Relaxed structures: P63/mmc Cr2AlC(0001) on P-3m1 AgScSe2(10-12)

16 cells of Cr2AlC(0001) on 3 of AgScSe2(10-12), with [1-100] along [10-1-1]; the film is strained by +3.2% and −3.7% in the plane and +0.1% along its normal. The learned potential PET-MAD placed the film on the substrate, for up to three pairs of terminations. DFT then relaxed up to 6 Å on each side of the interface, with the rest of the substrate held and the rest of the film rigid, and the same atoms of each slab alone.

The interface (30 Ag, 32 Al, 32 C, 64 Cr, 30 Sc and 60 Se atoms), relaxed in r2SCAN+rVV10:
248
Lattice="0 9.4193 0 -11.6552 0 0 0 0 48" pbc="T T F"
Se -9.713 3.783 6.75
Se -5.828 3.783 6.75
Se -1.943 3.783 6.75
Se -9.712 0.106 7.106
Se -5.827 0.106 7.106
Se -1.942 0.106 7.106
Sc -7.772 1.993 7.211
Sc -3.887 1.993 7.211
Sc -0.002 1.993 7.211
Ag -9.718 6.944 7.437
Ag -5.833 6.944 7.437
Ag -1.948 6.944 7.437
Se -7.772 6.162 9.131
Se -3.887 6.162 9.131
Se -0.002 6.162 9.131
Ag -7.777 9.019 9.249
Ag -3.891 9.019 9.249
Ag -0.006 9.019 9.249
Sc -9.714 4.293 9.365
Sc -5.83 4.293 9.365
Sc -1.944 4.293 9.365
Se -11.654 2.423 9.774
Se -7.769 2.423 9.774
Se -3.884 2.423 9.774
Se -9.713 8.6 11.453
Se -5.828 8.6 11.453
Se -1.942 8.6 11.453
Ag -9.713 2.013 11.767
Ag -5.828 2.013 11.767
Ag -1.942 2.013 11.767
Sc -7.77 6.723 11.767
Sc -3.885 6.723 11.767
Sc 0 6.723 11.767
Se -9.713 4.845 12.081
Se -5.828 4.845 12.081
Se -1.942 4.845 12.081
Se -7.77 1.584 13.807
Se -3.885 1.584 13.807
Se 0 1.584 13.807
Ag -7.77 4.417 14.121
Ag -3.885 4.417 14.121
Ag 0 4.417 14.121
Sc -9.713 9.126 14.121
Sc -5.828 9.126 14.121
Sc -1.942 9.126 14.121
Se -7.77 7.249 14.435
Se -3.885 7.249 14.435
Se 0 7.249 14.435
Se -9.713 3.988 16.162
Se -5.828 3.988 16.162
Se -1.942 3.988 16.162
Sc -7.77 2.111 16.476
Sc -3.885 2.111 16.476
Sc 0 2.111 16.476
Ag -9.713 6.82 16.476
Ag -5.828 6.82 16.476
Ag -1.942 6.82 16.476
Se -9.713 0.233 16.789
Se -5.828 0.233 16.789
Se -1.942 0.233 16.789
Se -7.77 6.391 18.516
Se -3.885 6.391 18.516
Se 0 6.391 18.516
Sc -9.713 4.514 18.83
Sc -5.828 4.514 18.83
Sc -1.942 4.514 18.83
Ag -7.77 9.224 18.83
Ag -3.885 9.224 18.83
Ag 0 9.224 18.83
Se -7.77 2.637 19.144
Se -3.885 2.637 19.144
Se 0 2.637 19.144
Se -9.713 8.795 20.87
Se -5.828 8.795 20.87
Se -1.942 8.795 20.87
Ag -9.713 2.208 21.184
Ag -5.828 2.208 21.184
Ag -1.942 2.208 21.184
Sc -7.77 6.918 21.184
Sc -3.885 6.918 21.184
Sc 0 6.918 21.184
Se -9.713 5.041 21.498
Se -5.828 5.041 21.498
Se -1.942 5.041 21.498
Se -7.77 1.78 23.225
Se -3.885 1.78 23.225
Se 0 1.78 23.225
Ag -7.77 4.612 23.538
Ag -3.885 4.612 23.538
Ag 0 4.612 23.538
Sc -9.713 9.322 23.538
Sc -5.828 9.322 23.538
Sc -1.942 9.322 23.538
Se -11.637 7.44 23.896
Se -3.898 7.447 23.881
Se -7.754 7.451 23.877
Se -5.815 4.284 25.544
Se -9.789 4.23 25.638
Se -1.93 4.246 25.623
Sc -3.867 2.324 25.843
Sc -0.059 2.257 25.836
Sc -7.774 2.432 25.817
Ag -9.632 7.026 25.955
Ag -1.91 7.045 25.991
Se -9.653 0.521 26.126
Se -5.901 0.555 26.13
Se -1.976 0.406 26.181
Ag -5.581 7.161 26.181
Se -7.853 6.537 28.128
Sc -5.697 4.873 28.17
Sc -1.948 4.477 28.31
Sc -9.89 4.667 28.307
Se -3.732 6.721 28.369
Ag -10.479 9.094 28.416
Ag -7.594 9.247 28.385
Ag -4.692 9.255 28.367
Se -3.988 2.719 28.508
Se -0.087 2.425 28.587
Se -7.686 2.94 28.715
Se -0.2 6.655 28.665
Cr -10.535 1.375 30.599
Cr -7.582 1.37 30.622
Cr -4.631 1.379 30.587
Cr -1.689 1.407 30.573
Cr -6.204 3.672 30.648
Cr -3.222 3.669 30.645
Cr -4.639 6.04 30.616
Cr -1.688 6.035 30.63
Cr -7.604 6.05 30.59
Cr -3.247 8.315 30.578
Cr -0.259 8.3 30.619
Cr -9.014 8.388 30.645
Cr -6.126 8.413 30.645
Cr -8.985 3.675 30.688
Cr -0.258 3.668 30.659
Cr -10.515 6.034 30.668
C -3.174 0.56 31.527
C -0.296 0.55 31.589
C -9.047 0.569 31.618
C -6.103 0.58 31.621
C -6.129 5.287 31.628
C -10.47 2.91 31.709
C -4.695 2.923 31.681
C -1.748 2.913 31.675
C -9.029 5.281 31.679
C -3.191 5.269 31.651
C -0.287 5.264 31.713
C -10.478 7.623 31.694
C -7.567 7.61 31.654
C -4.666 7.621 31.655
C -1.756 7.621 31.652
C -7.575 2.896 31.785
Cr -3.205 2.11 32.718
Cr -4.656 4.502 32.733
Cr -6.112 6.841 32.726
Cr -3.203 6.849 32.738
Cr -10.493 9.213 32.72
Cr -7.573 9.2 32.726
Cr -4.634 9.215 32.697
Cr -1.759 9.21 32.674
Cr -9.042 2.108 32.769
Cr -6.101 2.116 32.761
Cr -0.293 2.116 32.752
Cr -10.49 4.492 32.775
Cr -7.571 4.512 32.765
Cr -1.751 4.485 32.754
Cr -9.024 6.851 32.751
Cr -0.3 6.862 32.782
Al -10.493 1.4 34.832
Al -7.569 1.397 34.833
Al -4.652 1.395 34.825
Al -1.757 1.396 34.815
Al -9.026 3.76 34.835
Al -6.11 3.763 34.829
Al -3.211 3.752 34.815
Al -0.296 3.758 34.827
Al -10.483 6.122 34.833
Al -7.567 6.126 34.829
Al -4.66 6.116 34.821
Al -1.756 6.111 34.829
Al -9.032 8.48 34.818
Al -6.106 8.475 34.807
Al -3.196 8.474 34.806
Al -0.302 8.486 34.816
Cr -9.03 2.141 36.9
Cr -6.117 2.141 36.9
Cr -3.203 2.141 36.9
Cr -0.289 2.141 36.9
Cr -10.487 4.496 36.9
Cr -7.574 4.496 36.9
Cr -4.66 4.496 36.9
Cr -1.746 4.496 36.9
Cr -9.03 6.851 36.9
Cr -6.117 6.851 36.9
Cr -3.203 6.851 36.9
Cr -0.289 6.851 36.9
Cr -10.487 9.205 36.9
Cr -7.574 9.205 36.9
Cr -4.66 9.205 36.9
Cr -1.746 9.205 36.9
C -9.03 0.554 37.984
C -6.116 0.554 37.984
C -3.202 0.554 37.984
C -0.288 0.554 37.984
C -10.487 2.909 37.984
C -7.573 2.909 37.984
C -4.659 2.909 37.984
C -1.745 2.909 37.984
C -9.03 5.264 37.984
C -6.116 5.264 37.984
C -3.202 5.264 37.984
C -0.288 5.264 37.984
C -10.487 7.619 37.984
C -7.573 7.619 37.984
C -4.659 7.619 37.984
C -1.745 7.619 37.984
Cr -10.487 1.325 39.044
Cr -7.573 1.325 39.044
Cr -4.659 1.325 39.044
Cr -1.745 1.325 39.044
Cr -9.03 3.679 39.044
Cr -6.116 3.679 39.044
Cr -3.202 3.679 39.044
Cr -0.288 3.679 39.044
Cr -10.487 6.034 39.044
Cr -7.573 6.034 39.044
Cr -4.659 6.034 39.044
Cr -1.745 6.034 39.044
Cr -9.03 8.389 39.044
Cr -6.116 8.389 39.044
Cr -3.202 8.389 39.044
Cr -0.288 8.389 39.044
Al -9.035 2.1 41.212
Al -6.121 2.1 41.212
Al -3.207 2.1 41.212
Al -0.293 2.1 41.212
Al -10.492 4.455 41.212
Al -7.578 4.455 41.212
Al -4.664 4.455 41.212
Al -1.75 4.455 41.212
Al -9.035 6.81 41.212
Al -6.121 6.81 41.212
Al -3.207 6.81 41.212
Al -0.293 6.81 41.212
Al -10.492 9.165 41.212
Al -7.578 9.165 41.212
Al -4.664 9.165 41.212
Al -1.75 9.165 41.212

The strained slab of P63/mmc Cr2AlC(0001) alone (32 Al, 32 C and 64 Cr atoms), relaxed in r2SCAN+rVV10:
128
Lattice="0 9.4193 0 -11.6552 0 0 0 0 24" pbc="T T F"
Cr -10.498 1.394 6.745
Cr -7.584 1.394 6.745
Cr -4.67 1.394 6.745
Cr -1.756 1.394 6.745
Cr -9.041 3.749 6.745
Cr -6.127 3.749 6.745
Cr -3.213 3.749 6.745
Cr -0.299 3.749 6.745
Cr -10.498 6.104 6.745
Cr -7.584 6.104 6.745
Cr -4.67 6.104 6.745
Cr -1.756 6.104 6.745
Cr -9.04 8.459 6.745
Cr -6.127 8.458 6.745
Cr -3.213 8.458 6.745
Cr -0.299 8.458 6.745
C -9.041 0.625 7.753
C -6.127 0.625 7.753
C -3.213 0.625 7.752
C -0.299 0.625 7.752
C -10.498 2.98 7.752
C -7.584 2.98 7.753
C -4.67 2.98 7.752
C -1.756 2.98 7.753
C -9.041 5.334 7.752
C -6.127 5.335 7.752
C -3.213 5.335 7.752
C -0.299 5.335 7.752
C -10.498 7.689 7.752
C -7.584 7.689 7.753
C -4.67 7.689 7.752
C -1.756 7.689 7.752
Cr -9.041 2.2 8.845
Cr -6.127 2.2 8.845
Cr -3.213 2.2 8.845
Cr -0.299 2.2 8.845
Cr -10.498 4.555 8.845
Cr -7.584 4.555 8.845
Cr -4.67 4.555 8.845
Cr -1.756 4.555 8.845
Cr -9.041 6.91 8.845
Cr -6.127 6.91 8.845
Cr -3.213 6.91 8.845
Cr -0.299 6.91 8.845
Cr -10.498 9.265 8.845
Cr -7.584 9.265 8.845
Cr -4.67 9.265 8.845
Cr -1.756 9.264 8.845
Al -10.498 1.469 10.93
Al -7.584 1.469 10.93
Al -4.67 1.469 10.93
Al -1.756 1.469 10.93
Al -9.041 3.824 10.93
Al -6.127 3.824 10.93
Al -3.213 3.823 10.93
Al -0.299 3.823 10.93
Al -10.498 6.178 10.93
Al -7.584 6.178 10.93
Al -4.67 6.178 10.93
Al -1.756 6.178 10.93
Al -9.041 8.533 10.93
Al -6.127 8.533 10.93
Al -3.213 8.533 10.93
Al -0.299 8.533 10.93
Cr -9.041 2.205 13.007
Cr -6.127 2.205 13.007
Cr -3.213 2.205 13.007
Cr -0.3 2.205 13.007
Cr -10.498 4.56 13.007
Cr -7.584 4.56 13.007
Cr -4.67 4.56 13.007
Cr -1.756 4.56 13.007
Cr -9.041 6.915 13.007
Cr -6.127 6.915 13.007
Cr -3.213 6.915 13.007
Cr -0.3 6.915 13.007
Cr -10.498 9.27 13.007
Cr -7.584 9.27 13.007
Cr -4.67 9.27 13.007
Cr -1.756 9.27 13.007
C -9.04 0.619 14.091
C -6.127 0.619 14.091
C -3.213 0.619 14.091
C -0.299 0.619 14.091
C -10.497 2.974 14.091
C -7.583 2.974 14.091
C -4.67 2.974 14.091
C -1.756 2.974 14.091
C -9.04 5.328 14.091
C -6.127 5.328 14.091
C -3.213 5.328 14.091
C -0.299 5.328 14.091
C -10.497 7.683 14.091
C -7.583 7.683 14.091
C -4.67 7.683 14.091
C -1.756 7.683 14.091
Cr -10.497 1.389 15.152
Cr -7.583 1.389 15.152
Cr -4.67 1.389 15.152
Cr -1.756 1.389 15.152
Cr -9.04 3.744 15.152
Cr -6.127 3.744 15.152
Cr -3.213 3.744 15.152
Cr -0.299 3.744 15.152
Cr -10.497 6.099 15.152
Cr -7.583 6.099 15.152
Cr -4.67 6.099 15.152
Cr -1.756 6.099 15.152
Cr -9.04 8.454 15.152
Cr -6.127 8.454 15.152
Cr -3.213 8.454 15.152
Cr -0.299 8.454 15.152
Al -9.045 2.165 17.319
Al -6.131 2.165 17.319
Al -3.218 2.165 17.319
Al -0.304 2.165 17.319
Al -10.502 4.52 17.319
Al -7.588 4.52 17.319
Al -4.675 4.52 17.319
Al -1.761 4.52 17.319
Al -9.045 6.875 17.319
Al -6.131 6.875 17.319
Al -3.218 6.875 17.319
Al -0.304 6.875 17.319
Al -10.502 9.229 17.319
Al -7.588 9.229 17.319
Al -4.675 9.229 17.319
Al -1.761 9.229 17.319

The interface (30 Ag, 32 Al, 32 C, 64 Cr, 30 Sc and 60 Se atoms), relaxed in r2SCAN+rVV10:
248
Lattice="0 9.4193 0 -11.6552 0 0 0 0 48" pbc="T T F"
Se -9.713 3.783 6.718
Se -5.828 3.783 6.718
Se -1.943 3.783 6.718
Se -9.712 0.106 7.074
Se -5.827 0.106 7.074
Se -1.942 0.106 7.074
Sc -7.772 1.993 7.179
Sc -3.887 1.993 7.179
Sc -0.002 1.993 7.179
Ag -9.718 6.944 7.405
Ag -5.833 6.944 7.405
Ag -1.948 6.944 7.405
Se -7.772 6.162 9.099
Se -3.887 6.162 9.099
Se -0.002 6.162 9.099
Ag -7.777 9.019 9.217
Ag -3.891 9.019 9.217
Ag -0.006 9.019 9.217
Sc -9.714 4.293 9.333
Sc -5.83 4.293 9.333
Sc -1.944 4.293 9.333
Se -11.654 2.423 9.742
Se -7.769 2.423 9.742
Se -3.884 2.423 9.742
Se -9.713 8.6 11.421
Se -5.828 8.6 11.421
Se -1.942 8.6 11.421
Ag -9.713 2.013 11.735
Ag -5.828 2.013 11.735
Ag -1.942 2.013 11.735
Sc -7.77 6.723 11.735
Sc -3.885 6.723 11.735
Sc 0 6.723 11.735
Se -9.713 4.845 12.049
Se -5.828 4.845 12.049
Se -1.942 4.845 12.049
Se -7.77 1.584 13.775
Se -3.885 1.584 13.775
Se 0 1.584 13.775
Ag -7.77 4.417 14.089
Ag -3.885 4.417 14.089
Ag 0 4.417 14.089
Sc -9.713 9.126 14.089
Sc -5.828 9.126 14.089
Sc -1.942 9.126 14.089
Se -7.77 7.249 14.403
Se -3.885 7.249 14.403
Se 0 7.249 14.403
Se -9.713 3.988 16.13
Se -5.828 3.988 16.13
Se -1.942 3.988 16.13
Sc -7.77 2.111 16.444
Sc -3.885 2.111 16.444
Sc 0 2.111 16.444
Ag -9.713 6.82 16.444
Ag -5.828 6.82 16.444
Ag -1.942 6.82 16.444
Se -9.713 0.233 16.757
Se -5.828 0.233 16.757
Se -1.942 0.233 16.757
Se -7.77 6.391 18.484
Se -3.885 6.391 18.484
Se 0 6.391 18.484
Sc -9.713 4.514 18.798
Sc -5.828 4.514 18.798
Sc -1.942 4.514 18.798
Ag -7.77 9.224 18.798
Ag -3.885 9.224 18.798
Ag 0 9.224 18.798
Se -7.77 2.637 19.112
Se -3.885 2.637 19.112
Se 0 2.637 19.112
Se -9.713 8.795 20.838
Se -5.828 8.795 20.838
Se -1.942 8.795 20.838
Ag -9.713 2.208 21.152
Ag -5.828 2.208 21.152
Ag -1.942 2.208 21.152
Sc -7.77 6.918 21.152
Sc -3.885 6.918 21.152
Sc 0 6.918 21.152
Se -9.713 5.041 21.466
Se -5.828 5.041 21.466
Se -1.942 5.041 21.466
Se -7.77 1.78 23.193
Se -3.885 1.78 23.193
Se 0 1.78 23.193
Ag -7.77 4.612 23.507
Ag -3.885 4.612 23.507
Ag 0 4.612 23.507
Sc -9.713 9.322 23.507
Sc -5.828 9.322 23.507
Sc -1.942 9.322 23.507
Se -7.763 7.449 23.795
Se -3.892 7.44 23.835
Se -0.015 7.443 23.834
Se -9.708 4.14 25.444
Se -5.776 4.164 25.508
Se -1.929 4.158 25.457
Sc -11.651 2.275 25.831
Sc -7.754 2.28 25.819
Sc -3.83 2.255 25.841
Ag -9.719 7.034 25.773
Ag -5.818 7.042 25.835
Ag -2.124 7.127 25.974
Se -1.908 0.438 26.225
Se -9.691 0.453 26.203
Se -5.803 0.457 26.182
Se -7.767 6.652 27.759
Se -0.011 6.606 27.94
Sc -9.681 4.85 27.993
Sc -1.9 4.773 28.006
Sc -5.812 4.825 28.073
Se -3.78 6.624 28.177
Se -11.604 2.912 28.499
Se -7.792 2.965 28.507
Se -3.776 2.851 28.565
Ag -8.894 9.104 28.719
Ag -5.973 9.192 28.747
Ag -0.267 9.21 28.688
Al -0.15 6.085 30.645
Al -3.11 1.368 30.73
Al -0.175 1.409 30.746
Al -3.026 6.099 30.708
Al -8.84 1.328 30.811
Al -10.29 3.841 30.81
Al -1.626 3.874 30.8
Al -8.963 6.077 30.765
Al -5.971 6.063 30.806
Al -4.544 8.5 30.85
Al -1.61 8.577 30.818
Al -5.958 1.285 30.88
Al -7.377 3.781 30.889
Al -4.594 3.79 30.878
Al -10.344 8.542 30.858
Al -7.434 8.487 30.885
Cr -1.619 2.148 32.736
Cr -10.329 2.138 32.753
Cr -7.423 2.125 32.821
Cr -4.523 2.132 32.813
Cr -8.863 4.502 32.847
Cr -3.09 4.51 32.805
Cr -0.134 4.512 32.777
Cr -7.436 6.841 32.809
Cr -10.348 6.853 32.795
Cr -4.529 6.85 32.798
Cr -1.606 6.858 32.761
Cr -3.064 9.214 32.843
Cr -5.98 4.503 32.914
Cr -8.889 9.208 32.891
Cr -5.976 9.204 32.913
Cr -0.152 9.215 32.857
C -0.148 2.924 33.832
C -10.352 0.575 33.907
C -7.436 0.562 33.943
C -4.511 0.565 33.929
C -1.604 0.579 33.89
C -8.891 2.914 33.886
C -5.971 2.909 33.924
C -3.058 2.923 33.865
C -10.345 5.277 33.883
C -7.436 5.277 33.936
C -4.515 5.28 33.918
C -1.606 5.281 33.857
C -8.899 7.618 33.906
C -5.975 7.615 33.917
C -3.056 7.624 33.877
C -0.154 7.625 33.88
Cr -0.153 1.364 34.948
Cr -10.358 3.687 34.946
Cr -1.597 3.694 34.93
Cr -0.156 6.045 34.941
Cr -5.97 1.342 34.997
Cr -8.901 1.35 34.98
Cr -3.047 1.352 34.961
Cr -7.441 3.68 34.994
Cr -4.5 3.688 34.985
Cr -8.904 6.046 34.974
Cr -5.972 6.052 34.995
Cr -3.045 6.05 34.951
Cr -10.357 8.4 34.98
Cr -7.439 8.386 34.995
Cr -4.503 8.392 34.984
Cr -1.605 8.402 34.964
Al -10.345 2.078 37.043
Al -7.431 2.078 37.043
Al -4.517 2.078 37.043
Al -1.603 2.078 37.043
Al -8.888 4.433 37.043
Al -5.974 4.433 37.043
Al -3.06 4.433 37.043
Al -0.147 4.433 37.043
Al -10.345 6.787 37.043
Al -7.431 6.787 37.043
Al -4.517 6.787 37.043
Al -1.603 6.787 37.043
Al -8.888 9.142 37.043
Al -5.974 9.142 37.043
Al -3.06 9.142 37.043
Al -0.147 9.142 37.043
Cr -8.885 1.319 39.148
Cr -5.971 1.319 39.148
Cr -3.057 1.319 39.148
Cr -0.143 1.319 39.148
Cr -10.342 3.673 39.148
Cr -7.428 3.673 39.148
Cr -4.514 3.673 39.148
Cr -1.6 3.673 39.148
Cr -8.885 6.028 39.148
Cr -5.971 6.028 39.148
Cr -3.057 6.028 39.148
Cr -0.143 6.028 39.148
Cr -10.342 8.383 39.148
Cr -7.428 8.383 39.148
Cr -4.514 8.383 39.148
Cr -1.6 8.383 39.148
C -10.344 0.549 40.247
C -7.43 0.549 40.247
C -4.516 0.549 40.247
C -1.602 0.549 40.247
C -8.887 2.904 40.247
C -5.973 2.904 40.247
C -3.059 2.904 40.247
C -0.145 2.904 40.247
C -10.344 5.259 40.247
C -7.43 5.259 40.247
C -4.516 5.259 40.247
C -1.602 5.259 40.247
C -8.887 7.613 40.247
C -5.973 7.613 40.247
C -3.059 7.613 40.247
C -0.145 7.613 40.247
Cr -10.343 2.135 41.267
Cr -7.429 2.135 41.267
Cr -4.515 2.135 41.267
Cr -1.601 2.135 41.267
Cr -8.886 4.49 41.267
Cr -5.972 4.49 41.267
Cr -3.058 4.49 41.267
Cr -0.145 4.49 41.267
Cr -10.343 6.845 41.267
Cr -7.429 6.845 41.267
Cr -4.515 6.845 41.267
Cr -1.601 6.845 41.267
Cr -8.886 9.199 41.267
Cr -5.972 9.199 41.267
Cr -3.058 9.199 41.267
Cr -0.145 9.199 41.267

The strained slab of P63/mmc Cr2AlC(0001) alone (32 Al, 32 C and 64 Cr atoms), relaxed in r2SCAN+rVV10:
128
Lattice="0 9.4193 0 -11.6552 0 0 0 0 24" pbc="T T F"
Al -11.268 1.785 6.799
Al -8.354 1.785 6.799
Al -5.441 1.785 6.799
Al -2.527 1.785 6.799
Al -9.811 4.14 6.799
Al -6.897 4.14 6.799
Al -3.984 4.14 6.799
Al -1.07 4.14 6.799
Al -11.268 6.495 6.799
Al -8.354 6.495 6.799
Al -5.441 6.495 6.799
Al -2.527 6.495 6.799
Al -9.811 8.85 6.799
Al -6.897 8.85 6.799
Al -3.984 8.85 6.799
Al -1.07 8.85 6.799
Cr -11.268 0.193 8.877
Cr -8.355 0.193 8.877
Cr -5.441 0.193 8.877
Cr -2.527 0.193 8.877
Cr -9.812 2.548 8.877
Cr -6.898 2.548 8.877
Cr -3.984 2.548 8.877
Cr -1.07 2.548 8.877
Cr -11.268 4.903 8.877
Cr -8.355 4.903 8.877
Cr -5.441 4.903 8.877
Cr -2.527 4.903 8.877
Cr -9.812 7.258 8.877
Cr -6.898 7.258 8.877
Cr -3.984 7.258 8.877
Cr -1.07 7.258 8.877
C -9.812 0.966 9.951
C -6.898 0.966 9.951
C -3.984 0.966 9.951
C -1.07 0.966 9.951
C -11.268 3.321 9.951
C -8.355 3.321 9.951
C -5.441 3.321 9.951
C -2.527 3.321 9.951
C -9.812 5.676 9.951
C -6.898 5.676 9.951
C -3.984 5.676 9.951
C -1.07 5.676 9.951
C -11.268 8.03 9.951
C -8.355 8.03 9.951
C -5.441 8.03 9.951
C -2.527 8.03 9.951
Cr -11.268 1.74 11.025
Cr -8.354 1.74 11.025
Cr -5.441 1.74 11.025
Cr -2.527 1.74 11.025
Cr -9.811 4.095 11.025
Cr -6.898 4.095 11.025
Cr -3.984 4.095 11.025
Cr -1.07 4.095 11.025
Cr -11.268 6.45 11.025
Cr -8.354 6.45 11.025
Cr -5.441 6.45 11.025
Cr -2.527 6.45 11.025
Cr -9.811 8.805 11.025
Cr -6.898 8.805 11.025
Cr -3.984 8.805 11.025
Cr -1.07 8.805 11.025
Al -11.269 0.129 13.098
Al -8.355 0.129 13.098
Al -5.441 0.129 13.098
Al -2.527 0.129 13.098
Al -9.812 2.483 13.098
Al -6.898 2.483 13.098
Al -3.984 2.483 13.098
Al -1.071 2.483 13.098
Al -11.269 4.838 13.098
Al -8.355 4.838 13.098
Al -5.441 4.838 13.098
Al -2.527 4.838 13.098
Al -9.812 7.193 13.098
Al -6.898 7.193 13.098
Al -3.984 7.193 13.098
Al -1.071 7.193 13.098
Cr -11.266 1.724 15.203
Cr -8.352 1.724 15.203
Cr -5.438 1.724 15.203
Cr -2.524 1.724 15.203
Cr -9.809 4.079 15.203
Cr -6.895 4.079 15.203
Cr -3.981 4.079 15.203
Cr -1.067 4.079 15.203
Cr -11.266 6.434 15.203
Cr -8.352 6.434 15.203
Cr -5.438 6.434 15.203
Cr -2.524 6.434 15.203
Cr -9.809 8.789 15.203
Cr -6.895 8.789 15.203
Cr -3.981 8.789 15.203
Cr -1.067 8.789 15.203
C -9.811 0.955 16.302
C -6.897 0.955 16.302
C -3.983 0.955 16.302
C -1.069 0.955 16.302
C -11.268 3.309 16.302
C -8.354 3.309 16.302
C -5.44 3.309 16.302
C -2.526 3.309 16.302
C -9.811 5.664 16.302
C -6.897 5.664 16.302
C -3.983 5.664 16.302
C -1.069 5.664 16.302
C -11.268 8.019 16.302
C -8.354 8.019 16.302
C -5.44 8.019 16.302
C -2.526 8.019 16.302
Cr -11.267 0.185 17.322
Cr -8.353 0.185 17.322
Cr -5.439 0.185 17.322
Cr -2.526 0.185 17.322
Cr -9.81 2.54 17.322
Cr -6.896 2.54 17.322
Cr -3.982 2.54 17.322
Cr -1.069 2.54 17.322
Cr -11.267 4.895 17.322
Cr -8.353 4.895 17.322
Cr -5.439 4.895 17.322
Cr -2.526 4.895 17.322
Cr -9.81 7.25 17.322
Cr -6.896 7.25 17.322
Cr -3.982 7.25 17.322
Cr -1.069 7.25 17.322
